Relaxed structures from a DFT study of the ligand transfer F* + Hhfac → hfac* + HF, which hands hfac to a top Hf atom (originally bonded to 6 F) on HfF4(-111)

They can include metastable forms and reference structures, such as a clean host or a free molecule. Learned potentials proposed many of the starting structures, and made any amorphous part.

A slab (156 F and 39 Hf atoms), relaxed in r2SCAN+rVV10 with the first 69 atoms held:
195
Lattice="12.5099 0 0 -5.5877 14.193 0 0 0 32.5" pbc="T T F"
F 2.806 2.562 6
F 9.289 7.303 6.003
F 3.25 12.025 6.001
F 7.399 2.317 6.46
F 1.357 7.042 6.458
F 7.832 11.774 6.458
F 9.179 4.508 6.99
F 3.135 9.234 7.002
F -2.896 13.965 7
Hf 2.873 1.562 7.592
Hf 9.352 6.297 7.591
Hf 3.318 11.026 7.593
F 4.962 1.694 7.654
F -1.068 6.424 7.657
F 5.406 11.157 7.656
F 10.967 2.08 7.878
F 4.935 6.812 7.878
F -1.099 11.543 7.879
F 0.926 1.595 8.066
F 7.404 6.326 8.066
F 1.37 11.058 8.068
Hf 6.797 2.468 8.224
Hf 0.766 7.2 8.225
Hf 7.242 11.93 8.226
F 5.95 4.295 8.403
F -0.084 9.026 8.404
F 6.392 13.757 8.407
F 2.838 3.26 8.813
F 9.318 7.992 8.816
F 3.283 12.723 8.813
F 7.476 0.687 8.967
F 1.449 5.42 8.967
F 7.925 10.15 8.967
F 8.323 3.148 9.326
F 2.291 7.88 9.329
F -3.742 12.61 9.329
F 3.163 0.768 9.55
Hf 11.789 1.54 9.489
F 9.638 5.498 9.549
Hf 5.758 6.271 9.489
Hf -0.275 11.001 9.49
F 3.607 10.232 9.551
F 9.937 0.584 9.859
F 3.909 5.311 9.859
F -2.126 10.045 9.86
F 5.786 2.323 10.029
F 0.604 3.093 10.028
F -0.245 7.053 10.029
F 7.082 7.824 10.027
F 6.231 11.78 10.029
F 1.05 12.554 10.03
F 10.603 3.17 10.136
F 4.571 7.9 10.135
F -1.461 12.632 10.136
F 0.861 0.434 10.394
F 7.336 5.162 10.395
F 1.303 9.893 10.395
Hf 2.266 4.192 10.596
Hf 8.743 8.924 10.597
Hf 2.71 13.655 10.597
F 3.833 2.986 11.087
Hf 9.09 4.203 11.057
F -2.197 7.72 11.088
Hf 3.058 8.934 11.057
F 4.281 12.452 11.087
Hf -2.975 13.665 11.057
F 6.87 0.623 11.476
F 0.838 5.354 11.476
F 7.316 10.086 11.477
F 11.543 1.486 11.616
F 5.511 6.219 11.617
F -0.522 10.949 11.618
F 4.399 0.501 11.7
F -1.633 5.233 11.698
F 4.845 9.964 11.7
F 7.499 3.023 11.784
F 1.466 7.754 11.785
F -4.567 12.486 11.784
Hf 5.532 2.192 12.039
Hf -0.5 6.923 12.04
Hf 5.977 11.654 12.041
F 9.229 0.401 12.24
F 3.197 5.132 12.239
F -2.836 9.863 12.241
F 1.705 3.046 12.297
F 8.182 7.777 12.296
F 2.15 12.508 12.296
F 9.873 3.011 12.583
F 8.556 5.347 12.65
F 3.839 7.742 12.583
F 2.522 10.079 12.649
F -2.194 12.473 12.585
F 2.078 0.615 12.652
F 5.466 4.085 12.85
F -0.567 8.816 12.852
F 5.911 13.547 12.852
F 3.925 2.246 13.425
F -2.108 6.977 13.425
F 4.369 11.709 13.425
Hf 10.635 1.262 13.453
Hf 4.602 5.993 13.452
Hf -1.431 10.724 13.454
F 0.118 1.55 13.842
F 6.302 1.583 13.816
F 0.27 6.314 13.817
F 6.595 6.28 13.843
F 0.562 11.012 13.844
F 6.747 11.047 13.818
Hf 2.057 2.11 14.176
Hf 8.534 6.842 14.175
Hf 2.501 11.573 14.175
F 8.719 1.538 14.315
F 2.685 6.268 14.317
F -3.347 11.001 14.319
F 1.407 4.041 14.516
F 7.884 8.774 14.514
F 1.85 13.504 14.512
F 10.744 2.779 14.937
F 4.711 7.51 14.935
F -1.321 12.241 14.94
F 2.692 0.234 14.994
F 9.168 4.965 14.991
F 3.132 9.696 14.989
F 10.75 0.113 15.168
F 4.715 4.843 15.166
F -1.318 9.574 15.169
Hf 7.217 1.142 15.637
Hf 1.183 5.872 15.641
Hf 7.661 10.604 15.642
F 3.466 2.507 15.738
F -2.567 7.237 15.739
F 3.911 11.966 15.738
F 5.327 0.177 15.772
F -0.705 4.906 15.771
F 5.771 9.637 15.769
F 1.034 2.088 16.009
F 7.51 6.823 16.007
F 1.478 11.556 16.009
F 6.021 2.728 16.1
F -0.013 7.458 16.103
F 6.465 12.19 16.105
F 8.698 0.01 16.445
F 8.614 2.582 16.543
Hf 10.106 3.958 16.514
F 2.665 4.744 16.451
F 2.58 7.314 16.543
Hf 4.072 8.689 16.511
F -3.369 9.473 16.451
F -3.451 12.046 16.547
Hf -1.957 13.421 16.519
Hf 4.383 3.821 17.117
Hf -1.651 8.552 17.12
Hf 4.827 13.283 17.118
F 12.145 0.203 17.345
F 6.111 4.936 17.338
F 0.078 9.667 17.343
F 11.394 2.604 17.434
F 5.359 7.335 17.431
F -0.671 12.066 17.438
F 2.105 0.237 17.467
F 8.578 4.967 17.462
F 2.544 9.699 17.461
F 6.879 0.883 17.631
F 0.842 5.616 17.638
F 7.317 10.346 17.638
F 4.377 0.18 18.142
Hf 0.787 1.806 18.062
F 2.609 2.708 18.083
F -1.66 4.914 18.133
Hf 7.261 6.537 18.06
F 9.083 7.44 18.085
F 4.813 9.645 18.13
Hf 1.23 11.269 18.062
F 3.053 12.172 18.084
F 9.975 0.247 18.558
F 5.191 2.584 18.62
F 3.947 4.971 18.564
F -0.849 7.314 18.626
F -2.089 9.708 18.561
F 5.629 12.045 18.626
F 0.419 3.586 19.214
F 6.888 8.314 19.213
F 0.865 13.05 19.218
Hf 5.907 0.834 19.474
Hf -0.141 5.558 19.477
Hf 6.329 10.285 19.476
F 0.743 0.929 19.717
F 7.212 5.66 19.714
F 1.181 10.393 19.717
F 7.406 1.562 20.338
F 1.337 6.292 20.371
F 7.813 10.997 20.378
F 4.682 0.654 20.889
F -1.388 5.331 20.865
F 5.078 10.064 20.861

A slab (5 C, 162 F, 2 H, 39 Hf and 2 O atoms), relaxed in r2SCAN+rVV10 with the first 69 atoms held:
210
Lattice="12.5099 0 0 -5.5877 14.193 0 0 0 32.5" pbc="T T F"
F 2.806 2.562 6
F 9.289 7.303 6.003
F 3.25 12.025 6.001
F 7.399 2.317 6.46
F 1.357 7.042 6.458
F 7.832 11.774 6.458
F 9.179 4.508 6.99
F 3.135 9.234 7.002
F -2.896 13.965 7
Hf 2.873 1.562 7.592
Hf 9.352 6.297 7.591
Hf 3.318 11.026 7.593
F 4.962 1.694 7.654
F -1.068 6.424 7.657
F 5.406 11.157 7.656
F 10.967 2.08 7.878
F 4.935 6.812 7.878
F -1.099 11.543 7.879
F 0.926 1.595 8.066
F 7.404 6.326 8.066
F 1.37 11.058 8.068
Hf 6.797 2.468 8.224
Hf 0.766 7.2 8.225
Hf 7.242 11.93 8.226
F 5.95 4.295 8.403
F -0.084 9.026 8.404
F 6.392 13.757 8.407
F 2.838 3.26 8.813
F 9.318 7.992 8.816
F 3.283 12.723 8.813
F 7.476 0.687 8.967
F 1.449 5.42 8.967
F 7.925 10.15 8.967
F 8.323 3.148 9.326
F 2.291 7.88 9.329
F -3.742 12.61 9.329
F 3.163 0.768 9.55
Hf 11.789 1.54 9.489
F 9.638 5.498 9.549
Hf 5.758 6.271 9.489
Hf -0.275 11.001 9.49
F 3.607 10.232 9.551
F 9.937 0.584 9.859
F 3.909 5.311 9.859
F -2.126 10.045 9.86
F 5.786 2.323 10.029
F 0.604 3.093 10.028
F -0.245 7.053 10.029
F 7.082 7.824 10.027
F 6.231 11.78 10.029
F 1.05 12.554 10.03
F 10.603 3.17 10.136
F 4.571 7.9 10.135
F -1.461 12.632 10.136
F 0.861 0.434 10.394
F 7.336 5.162 10.395
F 1.303 9.893 10.395
Hf 2.266 4.192 10.596
Hf 8.743 8.924 10.597
Hf 2.71 13.655 10.597
F 3.833 2.986 11.087
Hf 9.09 4.203 11.057
F -2.197 7.72 11.088
Hf 3.058 8.934 11.057
F 4.281 12.452 11.087
Hf -2.975 13.665 11.057
F 6.87 0.623 11.476
F 0.838 5.354 11.476
F 7.316 10.086 11.477
F 11.548 1.488 11.613
F 5.513 6.218 11.617
F -0.534 10.943 11.615
F 4.399 0.502 11.701
F -1.632 5.233 11.697
F 4.842 9.961 11.698
F 7.499 3.023 11.785
F 1.461 7.756 11.783
F -4.566 12.486 11.79
Hf 5.532 2.194 12.037
Hf -0.498 6.923 12.04
Hf 5.981 11.646 12.053
F 9.231 0.403 12.235
F 3.2 5.13 12.241
F -2.845 9.866 12.247
F 1.704 3.051 12.299
F 8.179 7.791 12.308
F 2.152 12.505 12.297
F 2.079 0.62 12.648
F 9.875 3.018 12.58
F 8.553 5.351 12.644
F 3.831 7.734 12.572
F -2.197 12.473 12.59
F 2.522 10.065 12.661
F 5.467 4.085 12.858
F -0.573 8.814 12.854
F 5.913 13.545 12.855
Hf 10.636 1.268 13.441
F 3.925 2.248 13.425
F -2.104 6.969 13.423
F 4.369 11.705 13.423
Hf 4.606 6.001 13.454
Hf -1.439 10.721 13.458
F 0.12 1.562 13.836
F 6.296 1.576 13.811
F 0.281 6.329 13.823
F 6.597 6.295 13.837
F 0.553 11.005 13.827
F 6.739 10.984 13.822
Hf 2.058 2.113 14.172
Hf 8.535 6.845 14.171
Hf 2.498 11.562 14.177
F 8.714 1.544 14.3
F 2.695 6.264 14.321
F -3.353 11.006 14.348
F 1.413 4.045 14.523
F 1.845 13.497 14.521
F 7.934 8.775 14.571
F 10.746 2.782 14.926
F 4.712 7.547 14.908
F -1.314 12.238 14.941
F 2.69 0.238 14.987
F 9.193 4.974 14.982
F 3.175 9.712 15.013
F 10.768 0.144 15.158
F 4.742 4.864 15.181
F -1.344 9.555 15.167
Hf 7.216 1.149 15.63
Hf 1.193 5.871 15.641
F 3.462 2.515 15.738
F -2.562 7.253 15.728
Hf 7.666 10.624 15.691
F 3.889 12.003 15.722
F 5.335 0.172 15.774
F -0.694 4.902 15.767
F 5.819 9.634 15.87
F 1.03 2.091 16.011
F 7.525 6.792 16.003
F 1.442 11.518 15.989
F 6.514 12.246 16.006
F 6.008 2.722 16.093
F -0.05 7.435 16.122
F 8.702 0.058 16.43
F 2.687 4.764 16.447
F 8.606 2.597 16.524
Hf 10.116 3.954 16.507
F 2.543 7.34 16.532
Hf 4.092 8.668 16.549
Hf -1.953 13.429 16.506
F -3.348 9.509 16.555
F -3.43 12.057 16.569
Hf 4.394 3.828 17.118
Hf -1.648 8.505 17.117
Hf 4.827 13.315 17.077
F 0.057 9.644 17.32
F 12.174 0.185 17.371
F 11.398 2.587 17.428
F 6.147 4.876 17.375
F 5.305 7.204 17.355
F 2.113 0.251 17.461
F 8.611 4.957 17.455
F 2.578 9.735 17.478
F -0.711 12.041 17.453
F 6.877 0.898 17.642
F 0.854 5.591 17.637
F 7.368 10.5 17.735
Hf 1.215 11.266 18.048
F 2.931 12.267 18.044
F 4.372 0.174 18.132
Hf 0.791 1.803 18.055
F 2.597 2.721 18.079
F -1.636 4.898 18.134
Hf 7.268 6.525 18.053
F 9.148 7.408 18.067
F 4.849 9.465 18.217
F 5.39 11.873 18.32
F 9.995 0.249 18.551
F 5.175 2.572 18.627
F 3.954 4.961 18.575
F -0.811 7.304 18.639
F -2.014 9.647 18.675
F 6.88 8.282 19.007
F 0.408 3.557 19.23
F 0.822 13.048 19.214
H -2.575 10.825 19.441
Hf 5.891 0.822 19.471
Hf -0.124 5.539 19.48
Hf 6.318 10.32 19.564
F 0.805 0.927 19.733
F 7.267 5.652 19.712
F 1.146 10.362 19.691
O -3.125 11.603 19.753
O 6.748 12.278 20.31
F 7.35 1.517 20.427
F 1.38 6.221 20.372
F 4.839 10.146 20.715
F 4.597 0.592 20.833
F -1.36 5.345 20.884
F 7.637 9.851 20.856
C -2.973 11.933 21.002
F -0.625 11.923 21.09
C 7.317 12.887 21.238
F 11.012 0.115 21.346
F -1.67 10.093 21.589
C -1.713 11.426 21.693
C -3.869 12.712 21.676
C 6.408 13.808 22.077
F 0.177 0.616 22.629
H -3.582 13.133 22.627
F -1.674 11.762 22.977
F 5.876 13.071 23.068

A slab (5 C, 162 F, 2 H, 39 Hf and 2 O atoms), relaxed in r2SCAN+rVV10 with the first 69 atoms held:
210
Lattice="12.5099 0 0 -5.5877 14.193 0 0 0 32.5" pbc="T T F"
F 2.806 2.562 6
F 9.289 7.303 6.003
F 3.25 12.025 6.001
F 7.399 2.317 6.46
F 1.357 7.042 6.458
F 7.832 11.774 6.458
F 9.179 4.508 6.99
F 3.135 9.234 7.002
F -2.896 13.965 7
Hf 2.873 1.562 7.592
Hf 9.352 6.297 7.591
Hf 3.318 11.026 7.593
F 4.962 1.694 7.654
F -1.068 6.424 7.657
F 5.406 11.157 7.656
F 10.967 2.08 7.878
F 4.935 6.812 7.878
F -1.099 11.543 7.879
F 0.926 1.595 8.066
F 7.404 6.326 8.066
F 1.37 11.058 8.068
Hf 6.797 2.468 8.224
Hf 0.766 7.2 8.225
Hf 7.242 11.93 8.226
F 5.95 4.295 8.403
F -0.084 9.026 8.404
F 6.392 13.757 8.407
F 2.838 3.26 8.813
F 9.318 7.992 8.816
F 3.283 12.723 8.813
F 7.476 0.687 8.967
F 1.449 5.42 8.967
F 7.925 10.15 8.967
F 8.323 3.148 9.326
F 2.291 7.88 9.329
F -3.742 12.61 9.329
F 3.163 0.768 9.55
Hf 11.789 1.54 9.489
F 9.638 5.498 9.549
Hf 5.758 6.271 9.489
Hf -0.275 11.001 9.49
F 3.607 10.232 9.551
F 9.937 0.584 9.859
F 3.909 5.311 9.859
F -2.126 10.045 9.86
F 5.786 2.323 10.029
F 0.604 3.093 10.028
F -0.245 7.053 10.029
F 7.082 7.824 10.027
F 6.231 11.78 10.029
F 1.05 12.554 10.03
F 10.603 3.17 10.136
F 4.571 7.9 10.135
F -1.461 12.632 10.136
F 0.861 0.434 10.394
F 7.336 5.162 10.395
F 1.303 9.893 10.395
Hf 2.266 4.192 10.596
Hf 8.743 8.924 10.597
Hf 2.71 13.655 10.597
F 3.833 2.986 11.087
Hf 9.09 4.203 11.057
F -2.197 7.72 11.088
Hf 3.058 8.934 11.057
F 4.281 12.452 11.087
Hf -2.975 13.665 11.057
F 6.87 0.623 11.476
F 0.838 5.354 11.476
F 7.316 10.086 11.477
F 11.536 1.489 11.617
F 5.514 6.223 11.615
F -0.517 10.947 11.618
F 4.398 0.498 11.701
F -1.633 5.232 11.698
F 4.844 9.967 11.7
F 7.505 3.02 11.786
F 1.465 7.757 11.786
F -4.574 12.489 11.783
Hf -0.5 6.922 12.039
Hf 5.979 11.656 12.039
Hf 5.538 2.184 12.053
F 9.22 0.409 12.246
F 3.198 5.134 12.237
F -2.832 9.858 12.241
F 1.705 3.043 12.296
F 8.183 7.774 12.294
F 2.146 12.519 12.305
F 9.87 3.015 12.594
F 3.84 7.749 12.582
F 2.52 10.084 12.643
F -2.204 12.46 12.568
F 2.078 0.61 12.655
F 8.556 5.345 12.651
F 5.471 4.084 12.846
F 5.904 13.55 12.847
F -0.567 8.814 12.864
F 3.926 2.246 13.426
Hf 4.603 5.997 13.445
F -2.108 6.974 13.424
F 4.372 11.71 13.427
Hf 10.626 1.269 13.452
Hf -1.426 10.725 13.452
F 0.11 1.542 13.84
F 6.307 1.538 13.822
F 0.266 6.313 13.815
F 6.597 6.287 13.84
F 0.566 11.013 13.842
F 6.754 11.051 13.816
Hf 2.056 2.109 14.179
Hf 8.535 6.839 14.175
Hf 2.5 11.573 14.168
F 2.682 6.277 14.307
F -3.337 10.993 14.313
F 8.716 1.537 14.36
F 1.392 4.039 14.51
F 7.896 8.779 14.504
F 1.9 13.5 14.562
F 10.748 2.773 14.947
F 4.715 7.512 14.933
F -1.32 12.273 14.896
F 2.703 0.245 15.001
F 9.165 4.963 14.992
F 3.157 9.701 14.98
F 4.723 4.86 15.15
F 10.73 0.083 15.154
F -1.3 9.597 15.191
Hf 1.184 5.874 15.635
Hf 7.674 10.594 15.631
Hf 7.213 1.153 15.703
F 3.465 2.522 15.733
F -2.561 7.24 15.738
F 3.923 11.959 15.741
F 5.357 0.173 15.813
F -0.708 4.912 15.771
F 5.792 9.63 15.772
F 1.023 2.076 16.001
F 6.079 2.777 16.025
F 7.516 6.842 16.007
F 1.492 11.532 16.005
F -0.015 7.457 16.106
F 6.444 12.181 16.084
F 2.658 4.757 16.425
F 8.722 0.034 16.527
Hf 10.112 3.966 16.518
F 2.582 7.321 16.539
Hf 4.082 8.687 16.51
F -3.366 9.473 16.451
F -3.479 12.061 16.518
Hf -1.949 13.407 16.52
F 8.641 2.582 16.597
Hf 4.393 3.848 17.098
Hf -1.644 8.55 17.125
Hf 4.855 13.252 17.059
F 12.138 0.197 17.294
F 6.134 4.954 17.333
F 11.399 2.604 17.439
F 5.37 7.347 17.442
F 0.108 9.617 17.39
F -0.727 11.964 17.353
F 2.116 0.249 17.482
F 8.591 4.99 17.461
F 2.576 9.704 17.451
F 0.841 5.605 17.638
F 7.334 10.377 17.636
F 6.884 0.936 17.737
F 4.403 0.078 18.145
Hf 0.79 1.808 18.06
F 2.541 2.768 18.071
F -1.66 4.904 18.147
Hf 7.269 6.543 18.063
F 9.086 7.457 18.086
F 4.837 9.658 18.128
Hf 1.227 11.262 18.05
F 3.081 12.19 18.083
F 5.103 2.528 18.406
F 3.949 5.022 18.526
F 10.064 0.263 18.591
F -0.856 7.302 18.632
F -2.085 9.711 18.562
F 5.647 12.069 18.602
F 0.787 12.984 19.069
F 0.391 3.573 19.249
F 6.893 8.337 19.23
Hf -0.131 5.548 19.479
Hf 6.348 10.306 19.466
H 9.099 0.168 19.622
Hf 5.803 0.828 19.597
F 0.649 0.906 19.701
F 7.244 5.694 19.731
F 1.275 10.404 19.723
O 8.377 0.08 20.333
F 6.856 2.212 20.348
F 4.153 1.213 20.433
F 1.342 6.29 20.378
F 7.827 11.033 20.367
F -1.368 5.321 20.883
F 5.08 10.211 20.858
F 10.661 1.504 21.116
F 5.403 13.549 21.144
O 0.372 13.927 21.473
C 8.816 0.132 21.558
C 10.317 0.361 21.72
C 1.053 13.846 22.505
C 2.427 14.141 22.644
F 10.672 0.43 22.999
F -0.914 12.986 23.518
H 2.87 14.135 23.627
C 0.323 13.366 23.778
F 0.988 12.343 24.334
F 5.884 0.18 24.666

A slab (5 C, 162 F, 2 H, 39 Hf and 2 O atoms), relaxed in r2SCAN+rVV10 with the first 69 atoms held:
210
Lattice="12.5099 0 0 -5.5877 14.193 0 0 0 32.5" pbc="T T F"
F 2.806 2.562 6
F 9.289 7.303 6.003
F 3.25 12.025 6.001
F 7.399 2.317 6.46
F 1.357 7.042 6.458
F 7.832 11.774 6.458
F 9.179 4.508 6.99
F 3.135 9.234 7.002
F -2.896 13.965 7
Hf 2.873 1.562 7.592
Hf 9.352 6.297 7.591
Hf 3.318 11.026 7.593
F 4.962 1.694 7.654
F -1.068 6.424 7.657
F 5.406 11.157 7.656
F 10.967 2.08 7.878
F 4.935 6.812 7.878
F -1.099 11.543 7.879
F 0.926 1.595 8.066
F 7.404 6.326 8.066
F 1.37 11.058 8.068
Hf 6.797 2.468 8.224
Hf 0.766 7.2 8.225
Hf 7.242 11.93 8.226
F 5.95 4.295 8.403
F -0.084 9.026 8.404
F 6.392 13.757 8.407
F 2.838 3.26 8.813
F 9.318 7.992 8.816
F 3.283 12.723 8.813
F 7.476 0.687 8.967
F 1.449 5.42 8.967
F 7.925 10.15 8.967
F 8.323 3.148 9.326
F 2.291 7.88 9.329
F -3.742 12.61 9.329
F 3.163 0.768 9.55
Hf 11.789 1.54 9.489
F 9.638 5.498 9.549
Hf 5.758 6.271 9.489
Hf -0.275 11.001 9.49
F 3.607 10.232 9.551
F 9.937 0.584 9.859
F 3.909 5.311 9.859
F -2.126 10.045 9.86
F 5.786 2.323 10.029
F 0.604 3.093 10.028
F -0.245 7.053 10.029
F 7.082 7.824 10.027
F 6.231 11.78 10.029
F 1.05 12.554 10.03
F 10.603 3.17 10.136
F 4.571 7.9 10.135
F -1.461 12.632 10.136
F 0.861 0.434 10.394
F 7.336 5.162 10.395
F 1.303 9.893 10.395
Hf 2.266 4.192 10.596
Hf 8.743 8.924 10.597
Hf 2.71 13.655 10.597
F 3.833 2.986 11.087
Hf 9.09 4.203 11.057
F -2.197 7.72 11.088
Hf 3.058 8.934 11.057
F 4.281 12.452 11.087
Hf -2.975 13.665 11.057
F 6.87 0.623 11.476
F 0.838 5.354 11.476
F 7.316 10.086 11.477
F 11.545 1.487 11.614
F 5.513 6.215 11.617
F -0.528 10.952 11.619
F 4.4 0.501 11.7
F -1.633 5.234 11.697
F 4.842 9.961 11.7
F 7.496 3.026 11.785
F 1.462 7.755 11.784
F -4.564 12.485 11.787
Hf 5.531 2.192 12.039
Hf -0.498 6.924 12.038
Hf 5.981 11.646 12.053
F 9.228 0.401 12.238
F 3.201 5.128 12.24
F -2.844 9.87 12.245
F 1.704 3.045 12.295
F 8.179 7.792 12.309
F 2.151 12.5 12.293
F 9.873 3.016 12.581
F 8.552 5.352 12.646
F 3.832 7.731 12.571
F -2.197 12.477 12.593
F 2.078 0.616 12.65
F 2.523 10.069 12.659
F -0.573 8.817 12.846
F 5.465 4.085 12.865
F 5.913 13.544 12.854
Hf 10.634 1.264 13.445
F 3.923 2.246 13.423
F -2.103 6.972 13.422
F 4.369 11.706 13.427
Hf 4.606 5.996 13.454
Hf -1.439 10.73 13.454
F 0.118 1.553 13.84
F 6.296 1.583 13.815
F 0.278 6.318 13.816
F 6.596 6.297 13.836
F 0.555 10.999 13.844
F 6.745 10.989 13.819
Hf 2.056 2.108 14.174
Hf 8.536 6.845 14.165
Hf 2.499 11.569 14.18
F 8.713 1.547 14.307
F 2.694 6.261 14.315
F -3.35 10.998 14.356
F 1.412 4.046 14.508
F 1.837 13.502 14.5
F 7.929 8.77 14.578
F 10.748 2.783 14.928
F 4.706 7.541 14.907
F -1.317 12.235 14.947
F 2.691 0.235 14.991
F 9.188 4.974 14.989
F 3.138 9.704 15.011
F 10.746 0.135 15.156
F 4.745 4.871 15.195
F -1.343 9.546 15.153
Hf 7.216 1.141 15.634
Hf 1.193 5.864 15.632
F 3.472 2.51 15.737
F -2.561 7.25 15.727
Hf 7.655 10.62 15.699
F 3.908 11.978 15.736
F 5.328 0.179 15.772
F -0.694 4.904 15.771
F 5.784 9.641 15.827
F 1.039 2.105 16.006
F 7.523 6.788 15.999
F 1.465 11.553 16.005
F 6.512 12.245 16.007
F 6.02 2.729 16.105
F -0.034 7.448 16.088
F 8.677 0.009 16.426
F 2.675 4.748 16.441
F 8.62 2.579 16.537
Hf 10.116 3.949 16.508
F 2.55 7.327 16.527
Hf 4.078 8.675 16.532
Hf -1.954 13.429 16.517
F -3.339 9.517 16.555
F -3.434 12.057 16.583
Hf 4.385 3.819 17.124
Hf -1.627 8.525 17.074
Hf 4.836 13.306 17.098
F 12.168 0.215 17.332
F 0.064 9.671 17.283
F 11.406 2.609 17.434
F 6.139 4.884 17.411
F 5.307 7.234 17.363
F -0.676 12.066 17.444
F 2.116 0.26 17.463
F 8.599 4.949 17.466
F 2.549 9.71 17.486
F 6.874 0.886 17.639
F 0.858 5.612 17.636
F 7.302 10.427 17.706
Hf 7.274 6.523 18.037
F 4.376 0.178 18.145
Hf 0.79 1.804 18.062
F 2.603 2.729 18.083
F -1.645 4.911 18.13
F 9.154 7.413 18.069
Hf 1.228 11.273 18.06
F 2.99 12.217 18.082
F 4.816 9.531 18.19
F 5.56 12.005 18.421
F 9.978 0.299 18.516
F 5.175 2.576 18.631
F 3.938 4.974 18.566
F -0.802 7.311 18.579
F -1.981 9.665 18.652
F 6.901 8.299 18.962
F 0.407 3.59 19.238
F 0.837 13.042 19.245
Hf 5.902 0.825 19.478
Hf -0.13 5.559 19.465
Hf 6.26 10.286 19.583
F 0.76 0.954 19.729
F 1.055 10.37 19.7
F 7.295 5.75 19.758
H -2.739 9.432 19.899
F 7.516 11.527 20.249
F 7.379 1.565 20.371
F 1.348 6.262 20.388
O -3.503 9.261 20.535
F 4.7 10.793 20.52
F -1.421 5.463 20.842
F 4.662 0.631 20.884
F -0.989 8.378 21.031
O 6.41 9.023 21.321
C -3.226 8.739 21.686
C -1.753 8.682 22.089
C 6.941 8.397 22.25
C 8.317 8.298 22.545
F -1.381 9.89 22.527
F 4.723 7.809 22.858
F -1.531 7.792 23.049
F 6.274 6.326 23.168
C 5.988 7.634 23.198
H 8.617 7.809 23.459
F 6.166 8.069 24.457
